Relaxed structures from a DFT study of Cu on Cd's site at the coherent twin boundary on (111) in CdTe (F-43m)

They can include metastable forms and reference structures, such as a clean host or a free molecule. Learned potentials proposed many of the starting structures, and made any amorphous part.

A guest at one site (Cd119CuTe120, charge -1), relaxed in r2SCAN:
240
Lattice="13.9106 -8.0313 0 0 16.0625 0 0 0 37.8799" pbc="T T T"
Cd 6.955 -4.017 0.003
Cd 11.592 -4.016 0.001
Cd 0 -0.001 0
Cd 4.638 -0.001 0.001
Cd 9.274 -0.001 0.006
Cd 2.319 4.015 0.001
Cd 6.955 4.015 0.002
Cd 11.592 4.014 0.001
Cd 0 8.03 0.002
Cd 4.637 8.03 0.006
Cd 9.274 8.03 0.001
Cd 2.319 12.045 0.001
Te 6.956 -4.017 2.839
Te 11.592 -4.016 2.838
Te 0 -0.001 2.836
Te 4.637 -0.001 2.837
Te 9.274 -0.001 2.843
Te 2.319 4.015 2.837
Te 6.955 4.015 2.839
Te 11.592 4.015 2.837
Te 0 8.03 2.839
Te 4.637 8.03 2.843
Te 9.274 8.03 2.837
Te 2.319 12.045 2.837
Cd 9.275 -5.355 3.798
Cd 2.319 -1.34 3.796
Cd 6.954 -1.34 3.801
Cd 11.594 -1.34 3.801
Cd 0 2.676 3.797
Cd 4.636 2.676 3.798
Cd 9.274 2.678 3.801
Cd 2.317 6.691 3.8
Cd 6.957 6.692 3.801
Cd 11.593 6.692 3.797
Cd 0 10.708 3.798
Cd 4.637 10.709 3.801
Te 9.276 -5.356 6.63
Te 2.316 -1.338 6.627
Te 6.95 -1.341 6.634
Te 11.596 -1.343 6.634
Te 0 2.674 6.628
Te 4.634 2.675 6.629
Te 9.275 2.682 6.634
Te 2.315 6.688 6.633
Te 6.96 6.69 6.634
Te 11.595 6.693 6.628
Te 0 10.711 6.63
Te 4.636 10.713 6.634
Cd 11.595 -6.696 7.605
Cd 4.628 -2.673 7.611
Cd 9.273 -2.678 7.593
Cd 2.315 1.336 7.605
Cd 6.956 1.339 7.593
Cd 11.593 1.337 7.593
Cd 0 5.343 7.611
Cd 4.639 5.353 7.592
Cd 9.283 5.359 7.611
Cd 2.318 9.368 7.592
Cd 6.955 9.37 7.594
Cd 0.001 13.388 7.605
Te 11.603 -6.698 10.434
Te 4.612 -2.663 10.446
Te 9.272 -2.678 10.428
Te 2.307 1.332 10.433
Te 6.954 1.341 10.428
Te 11.594 1.338 10.428
Te -0.001 5.328 10.446
Te 4.638 5.353 10.428
Te 9.297 5.368 10.446
Te 2.316 9.37 10.428
Te 6.956 9.372 10.428
Te -0.001 13.398 10.433
Cd 9.288 -5.362 11.384
Cd 6.949 -1.342 11.38
Cd 11.597 -1.341 11.381
Cd 4.623 2.669 11.382
Cd 9.273 2.684 11.38
Cd 2.312 6.69 11.38
Cd 6.96 6.689 11.38
Cd 0 10.725 11.383
Cd 4.637 10.715 11.38
Cd 2.3 -1.329 11.476
Cd 0.001 2.658 11.475
Cd 11.608 6.703 11.476
Te 9.284 -5.36 14.213
Te 11.595 -1.366 14.213
Te 6.93 -1.327 14.213
Te 4.626 2.672 14.212
Te 9.295 2.694 14.212
Te 2.315 6.667 14.213
Te 6.98 6.704 14.212
Te -0.001 10.721 14.212
Te 4.615 10.726 14.213
Te 2.132 -1.23 14.279
Te 0 2.462 14.279
Te 11.779 6.802 14.279
Cd 11.673 -4.078 15.114
Cd 6.961 -4.019 15.129
Cu 0.001 0 15.143
Cd 4.543 -0.037 15.111
Cd 9.274 0.001 15.129
Cd 2.237 3.953 15.111
Cd 6.949 4.013 15.128
Cd 11.604 4.118 15.111
Cd 0 8.039 15.128
Cd 4.637 8.033 15.129
Cd 9.368 7.993 15.112
Cd 2.303 12.148 15.113
Te 0 0.001 17.751
Te 6.952 -4.013 17.978
Te 11.594 -4.03 17.97
Te 4.622 0.005 17.969
Te 9.274 0 17.977
Te 2.315 4.002 17.969
Te 6.958 4.018 17.977
Te 11.602 4.026 17.969
Te 0 8.029 17.977
Te 4.637 8.032 17.977
Te 9.287 8.036 17.97
Te 2.306 12.057 17.97
Cd 11.673 -6.739 18.859
Cd 4.624 -2.67 18.9
Cd 9.284 -2.685 18.901
Cd 2.239 1.294 18.859
Cd 6.942 1.333 18.9
Cd 11.594 1.354 18.9
Cd -0.001 5.341 18.9
Cd 4.625 5.346 18.9
Cd 9.284 5.361 18.901
Cd 13.909 5.448 18.859
Cd 2.316 9.384 18.9
Cd 6.968 9.365 18.9
Te 11.602 -6.698 21.726
Te 2.308 1.333 21.726
Te 0 13.397 21.726
Te 4.634 -2.676 21.756
Te 9.275 -2.678 21.755
Te 6.953 1.338 21.754
Te 11.592 1.341 21.754
Te 0 5.352 21.756
Te 4.635 5.353 21.754
Te 9.276 5.356 21.756
Te 2.318 9.372 21.754
Te 6.957 9.37 21.755
Cd 9.289 -5.363 22.678
Cd 2.311 -1.334 22.687
Cd 6.955 -1.34 22.691
Cd 11.594 -1.338 22.691
Cd -0.001 2.669 22.687
Cd 4.62 2.668 22.677
Cd 9.272 2.678 22.691
Cd 2.317 6.694 22.691
Cd 6.955 6.692 22.691
Cd 11.599 6.697 22.688
Cd 0 10.727 22.677
Cd 4.638 10.71 22.691
Te 9.277 -5.356 25.534
Te 2.317 -1.338 25.54
Te 6.955 -1.339 25.543
Te 11.592 -1.338 25.543
Te 0 2.676 25.54
Te 4.633 2.675 25.533
Te 9.273 2.677 25.543
Te 2.318 6.693 25.543
Te 6.955 6.692 25.543
Te 11.593 6.693 25.54
Te -0.001 10.712 25.533
Te 4.637 10.708 25.543
Cd 6.959 -4.018 26.486
Cd 11.592 -4.017 26.488
Cd 0 0 26.489
Cd 4.635 0 26.487
Cd 9.273 0 26.49
Cd 2.318 4.014 26.487
Cd 6.95 4.013 26.484
Cd 11.592 4.017 26.487
Cd 0 8.037 26.485
Cd 4.636 8.031 26.489
Cd 9.274 8.031 26.488
Cd 2.317 12.048 26.487
Te 6.956 -4.016 29.34
Te 11.592 -4.016 29.342
Te 0 0 29.343
Te 4.637 0 29.341
Te 9.274 0 29.343
Te 2.319 4.015 29.341
Te 6.954 4.015 29.339
Te 11.592 4.015 29.341
Te 0 8.033 29.34
Te 4.637 8.031 29.343
Te 9.274 8.031 29.342
Te 2.318 12.047 29.341
Cd 9.274 -5.354 30.291
Cd 2.319 -1.339 30.289
Cd 6.955 -1.339 30.289
Cd 11.593 -1.338 30.289
Cd 0 2.678 30.289
Cd 4.637 2.677 30.29
Cd 9.273 2.678 30.288
Cd 2.318 6.693 30.288
Cd 6.955 6.692 30.289
Cd 11.592 6.692 30.289
Cd 0 10.709 30.291
Cd 4.637 10.709 30.289
Te 9.273 -5.354 33.134
Te 2.319 -1.339 33.133
Te 6.955 -1.339 33.133
Te 11.592 -1.339 33.133
Te 0 2.677 33.133
Te 4.637 2.677 33.134
Te 9.274 2.677 33.132
Te 2.318 6.692 33.133
Te 6.955 6.692 33.133
Te 11.592 6.692 33.133
Te 0 10.708 33.134
Te 4.637 10.708 33.133
Cd 11.592 -6.693 34.084
Cd 4.637 -2.678 34.085
Cd 9.274 -2.677 34.086
Cd 2.319 1.338 34.084
Cd 6.956 1.338 34.085
Cd 11.592 1.338 34.085
Cd 0 5.354 34.085
Cd 4.637 5.354 34.085
Cd 9.274 5.354 34.085
Cd 2.319 9.369 34.085
Cd 6.955 9.369 34.086
Cd 0 13.385 34.085
Te 11.592 -6.694 36.925
Te 4.637 -2.678 36.925
Te 9.273 -2.677 36.927
Te 2.319 1.338 36.925
Te 6.956 1.338 36.926
Te 11.592 1.337 36.926
Te 0 5.353 36.926
Te 4.637 5.354 36.926
Te 9.274 5.353 36.925
Te 2.319 9.368 36.926
Te 6.954 9.369 36.926
Te 0 13.384 36.925

A guest at one site (Cd119CuTe120, charge -1), relaxed in r2SCAN:
240
Lattice="13.9106 -8.0313 0 0 16.0625 0 0 0 37.8799" pbc="T T T"
Te 0 0 2.597
Te 6.959 -4.017 2.823
Te 11.604 -4.025 2.815
Te 4.623 -0.005 2.815
Te 9.274 0 2.824
Te 2.307 4.006 2.815
Te 6.952 4.014 2.823
Te 11.595 4.03 2.815
Te 0 8.035 2.823
Te 4.637 8.032 2.823
Te 9.288 8.026 2.815
Te 2.316 12.062 2.815
Cd 9.287 -5.361 3.745
Cd 11.595 -1.353 3.746
Cd 2.238 -1.292 3.705
Cd 6.942 -1.333 3.746
Cd 0 2.585 3.705
Cd 4.625 2.67 3.745
Cd 9.285 2.686 3.746
Cd 2.317 6.679 3.746
Cd 6.969 6.698 3.746
Cd 11.673 6.739 3.705
Cd 0 10.723 3.745
Cd 4.626 10.718 3.746
Te 9.277 -5.356 6.601
Te 2.309 -1.333 6.572
Te 6.954 -1.337 6.6
Te 11.593 -1.34 6.6
Te 0 2.666 6.572
Te 4.634 2.676 6.601
Te 9.275 2.679 6.6
Te 2.318 6.691 6.6
Te 6.957 6.694 6.6
Te 11.602 6.699 6.572
Te 0 10.712 6.601
Te 4.635 10.71 6.6
Cd 11.6 -6.697 7.538
Cd 4.622 -2.668 7.527
Cd 9.272 -2.679 7.541
Cd 2.311 1.334 7.538
Cd 6.955 1.341 7.541
Cd 11.595 1.339 7.541
Cd 0 5.337 7.527
Cd 4.638 5.353 7.541
Cd 9.289 5.363 7.527
Cd 2.316 9.37 7.541
Cd 6.956 9.372 7.541
Cd 0 13.395 7.538
Te 11.593 -6.693 10.396
Te 4.633 -2.675 10.388
Te 9.272 -2.677 10.398
Te 2.318 1.338 10.396
Te 6.956 1.34 10.398
Te 11.592 1.337 10.398
Te 0 5.35 10.388
Te 4.638 5.355 10.398
Te 9.277 5.356 10.388
Te 2.318 9.369 10.398
Te 6.954 9.371 10.398
Te 0 13.386 10.396
Cd 9.274 -5.354 11.339
Cd 2.318 -1.338 11.34
Cd 6.951 -1.339 11.338
Cd 11.594 -1.341 11.337
Cd 0 2.677 11.34
Cd 4.636 2.677 11.339
Cd 9.275 2.681 11.337
Cd 2.316 6.69 11.337
Cd 6.959 6.692 11.337
Cd 11.593 6.693 11.34
Cd 0 10.709 11.339
Cd 4.635 10.712 11.337
Te 9.274 -5.354 14.187
Te 2.318 -1.338 14.188
Te 6.954 -1.339 14.186
Te 11.593 -1.339 14.186
Te 0 2.677 14.188
Te 4.637 2.677 14.187
Te 9.274 2.678 14.186
Te 2.317 6.692 14.186
Te 6.956 6.692 14.186
Te 11.592 6.693 14.188
Te 0 10.709 14.187
Te 4.637 10.709 14.186
Cd 6.955 -4.015 15.135
Cd 11.592 -4.015 15.135
Cd 0 0 15.135
Cd 4.637 0 15.135
Cd 9.274 0 15.131
Cd 2.318 4.016 15.135
Cd 6.955 4.016 15.135
Cd 11.592 4.016 15.135
Cd 0 8.032 15.135
Cd 4.637 8.031 15.131
Cd 9.273 8.032 15.135
Cd 2.318 12.047 15.135
Te 6.955 -4.016 17.979
Te 11.592 -4.015 17.98
Te 0 0 17.979
Te 4.637 0 17.98
Te 9.274 0 17.977
Te 2.318 4.016 17.98
Te 6.955 4.016 17.979
Te 11.592 4.015 17.98
Te 0 8.032 17.979
Te 4.637 8.031 17.977
Te 9.273 8.031 17.98
Te 2.318 12.047 17.98
Cd 11.592 -6.693 18.931
Cd 4.637 -2.677 18.931
Cd 9.274 -2.676 18.931
Cd 2.318 1.339 18.931
Cd 6.956 1.338 18.931
Cd 11.591 1.338 18.931
Cd 0 5.355 18.931
Cd 4.637 5.355 18.931
Cd 9.273 5.354 18.931
Cd 2.319 9.369 18.931
Cd 6.954 9.37 18.931
Cd 0 13.386 18.931
Te 11.592 -6.693 21.771
Te 4.637 -2.677 21.772
Te 9.274 -2.677 21.772
Te 2.318 1.338 21.771
Te 6.956 1.338 21.772
Te 11.592 1.338 21.772
Te 0 5.354 21.771
Te 4.637 5.355 21.772
Te 9.273 5.354 21.771
Te 2.319 9.37 21.772
Te 6.955 9.369 21.772
Te 0 13.386 21.771
Cd 9.274 -5.354 22.727
Cd 2.319 -1.339 22.727
Cd 6.955 -1.339 22.729
Cd 11.593 -1.338 22.729
Cd 0 2.677 22.727
Cd 4.637 2.677 22.727
Cd 9.273 2.677 22.729
Cd 2.318 6.693 22.729
Cd 6.955 6.692 22.729
Cd 11.592 6.692 22.727
Cd 0 10.708 22.727
Cd 4.637 10.709 22.729
Te 9.275 -5.355 25.563
Te 2.319 -1.339 25.563
Te 6.955 -1.34 25.565
Te 11.594 -1.339 25.565
Te 0 2.677 25.563
Te 4.636 2.676 25.563
Te 9.273 2.678 25.565
Te 2.317 6.693 25.565
Te 6.956 6.691 25.565
Te 11.592 6.692 25.563
Te 0 10.709 25.563
Te 4.638 10.709 25.565
Cd 6.958 -4.018 26.532
Cd 11.592 -4.017 26.529
Cd 0 0 26.527
Cd 4.637 0 26.529
Cd 9.274 0 26.526
Cd 2.319 4.015 26.529
Cd 6.953 4.014 26.532
Cd 11.593 4.016 26.529
Cd 0 8.034 26.532
Cd 4.637 8.031 26.526
Cd 9.274 8.031 26.529
Cd 2.318 12.047 26.529
Te 6.964 -4.021 29.37
Te 11.595 -4.017 29.366
Te 0.001 -0.001 29.363
Te 4.636 -0.002 29.366
Te 9.274 0 29.363
Te 2.317 4.014 29.366
Te 6.948 4.011 29.37
Te 11.592 4.018 29.366
Te 0.001 8.04 29.37
Te 4.638 8.031 29.363
Te 9.276 8.03 29.366
Te 2.319 12.049 29.366
Cd 9.283 -5.359 30.343
Cd 2.316 -1.337 30.338
Cd 6.955 -1.34 30.324
Cd 11.594 -1.339 30.324
Cd 0.001 2.673 30.338
Cd 4.629 2.672 30.342
Cd 9.273 2.678 30.324
Cd 2.318 6.693 30.324
Cd 6.957 6.691 30.324
Cd 11.596 6.694 30.338
Cd 0.001 10.718 30.342
Cd 4.638 10.709 30.324
Te 9.298 -5.368 33.172
Te 2.308 -1.332 33.161
Te 6.955 -1.34 33.154
Te 11.594 -1.339 33.154
Te 0.001 2.664 33.161
Te 4.614 2.663 33.172
Te 9.273 2.678 33.154
Te 2.317 6.693 33.153
Te 6.957 6.691 33.154
Te 11.604 6.699 33.161
Te 0.001 10.735 33.172
Te 4.638 10.709 33.154
Cd 4.624 -2.669 34.108
Cd 9.273 -2.684 34.105
Cd 6.951 1.343 34.105
Cd 11.599 1.341 34.105
Cd 0.001 5.338 34.108
Cd 4.639 5.347 34.105
Cd 9.288 5.362 34.108
Cd 2.312 9.372 34.105
Cd 6.961 9.374 34.105
Cd 11.61 -6.703 34.202
Cd 2.302 1.328 34.202
Cd 0.001 13.404 34.202
Te 4.627 -2.671 36.938
Te 9.296 -2.693 36.938
Te 6.931 1.328 36.938
Te 11.596 1.365 36.938
Te 0.001 5.342 36.938
Te 4.616 5.338 36.938
Te 9.285 5.36 36.938
Te 2.316 9.397 36.938
Te 6.98 9.359 36.938
Te 11.779 -6.801 37.006
Te 2.132 1.231 37.006
Te 0 13.601 37.006
Cd 11.607 -4.116 37.837
Cd 4.543 0.038 37.838
Cd 2.305 3.915 37.837
Cd 11.673 4.078 37.838
Cd 9.368 8.069 37.837
Cd 2.239 12.109 37.837
Cd 6.95 -4.012 37.854
Cu 0 0 37.869
Cd 9.274 0 37.856
Cd 6.961 4.019 37.854
Cd 0 8.024 37.854
Cd 4.637 8.032 37.856
